Relaxed surfaces of HgCdIn2 (P4/mmm)

Miller indices refer to the conventional cell with roughly a = 4.6 Å, c = 4.6 Å. A slab's termination, or an adsorbate's site, needn't be the most stable one. Unless it was free, the lattice is the bulk crystal's, which may come from another functional.

A (111) slab (6 Cd, 6 Hg and 12 In atoms), relaxed in r2SCAN:
24
Lattice="6.4353 0 0 3.2176 5.7323 0 0 0 27.6946" pbc="T T F"
Hg 6.435 0.244 6.936
Cd 3.218 0.214 7.297
In 4.816 3.129 7.265
In 8.054 3.129 7.265
In 1.594 1.125 9.899
In 4.842 1.125 9.899
Cd 3.218 4.068 9.882
Hg 6.435 3.964 9.966
Cd 6.435 2.116 12.549
Hg 3.218 2.156 12.461
In 4.826 5.024 12.573
In 8.045 5.024 12.573
Cd 3.218 0.318 15.146
In 4.826 3.142 15.121
In 8.045 3.142 15.121
Hg 6.435 0.278 15.234
Hg 6.435 4.203 17.729
In 1.624 1.31 17.795
In 4.811 1.31 17.795
Cd 3.218 4.099 17.812
Cd 6.435 2.22 20.398
In 4.816 5.038 20.43
In 8.054 5.038 20.43
Hg 3.218 2.19 20.759

A (001) slab (3 Cd, 3 Hg and 6 In atoms), relaxed in r2SCAN with the first 4 atoms held:
12
Lattice="4.5504 0 0 0 4.5504 0 0 0 26.2403" pbc="T T F"
Hg 0 0 11.934
Cd 2.275 2.275 11.934
In 2.275 0 14.306
In 0 2.275 14.306
Hg 0 0 6.809
Cd 2.275 2.275 7.15
In 2.275 0 9.572
In 0 2.275 9.572
Hg 0 0 16.653
Cd 2.275 2.275 16.663
In 2.275 0 19.022
In 0 2.275 19.022
